Relaxed structures: Ti6C5

In Ti6C5, every Ti atom was replaced by Zr or Ta. Each began in the structure of Ti6C5, and the atoms and the lattice relaxed within its symmetry.

Ti6C5 (C2/m), relaxed in N12 (VASP):
{"group": "C2/m", "cell": {"a": 5.235, "b": 9.043, "c": 5.235, "beta": 109.56}, "sites": [["C", "2a", 0, 0, 0], ["C", "4g", 0, 0.3334, 0], ["C", "4h", 0, 0.1666, 0.5], ["Ti", "4i", 0.2383, 0, 0.7621], ["Ti", "8j", 0.2399, 0.1745, 0.2456]]}

Zr6C5 (C2/m), relaxed in N12 (VASP):
{"group": "C2/m", "cell": {"a": 5.699, "b": 9.854, "c": 5.703, "beta": 109.54}, "sites": [["C", "2a", 0, 0, 0], ["C", "4g", 0, 0.3315, 0], ["C", "4h", 0, 0.1665, 0.5], ["Zr", "4i", 0.2398, 0, 0.7609], ["Zr", "8j", 0.2413, 0.1733, 0.2459]]}

Ta6C5 (C2/m), relaxed in N12 (VASP):
{"group": "C2/m", "cell": {"a": 5.391, "b": 9.344, "c": 5.381, "beta": 109.69}, "sites": [["C", "2a", 0, 0, 0], ["C", "4g", 0, 0.3336, 0], ["C", "4h", 0, 0.1646, 0.5], ["Ta", "4i", 0.2384, 0, 0.7612], ["Ta", "8j", 0.2429, 0.1745, 0.2469]]}

Zr6C5 (C2/m), held on the lattice of Ti6C5, relaxed in r2SCAN (our DFT code):
{"group": "C2/m", "cell": {"a": 5.318, "b": 9.181, "c": 5.312, "beta": 109.6}, "sites": [["C", "2a", 0, 0, 0], ["C", "4g", 0, 0.3283, 0], ["C", "4h", 0, 0.166, 0.5], ["Zr", "4i", 0.2491, 0, 0.7543], ["Zr", "8j", 0.2498, 0.1671, 0.2511]]}

Zr6C5 (C2/m), held on the lattice of Ti6C5, relaxed in PBEsol (our DFT code):
{"group": "C2/m", "cell": {"a": 5.272, "b": 9.105, "c": 5.271, "beta": 109.57}, "sites": [["C", "2a", 0, 0, 0], ["C", "4g", 0, 0.3275, 0], ["C", "4h", 0, 0.1658, 0.5], ["Zr", "4i", 0.2498, 0.5, 0.2462], ["Zr", "8j", 0.2494, 0.3335, 0.7484]]}

Zr6C5 (C2/m), held on the lattice of Ti6C5, relaxed in N12 (VASP):
{"group": "C2/m", "cell": {"a": 5.235, "b": 9.043, "c": 5.235, "beta": 109.56}, "sites": [["C", "2a", 0, 0, 0], ["C", "4g", 0, 0.3277, 0], ["C", "4h", 0, 0.1658, 0.5], ["Zr", "4i", 0.25, 0.5, 0.246], ["Zr", "8j", 0.2496, 0.3333, 0.7485]]}
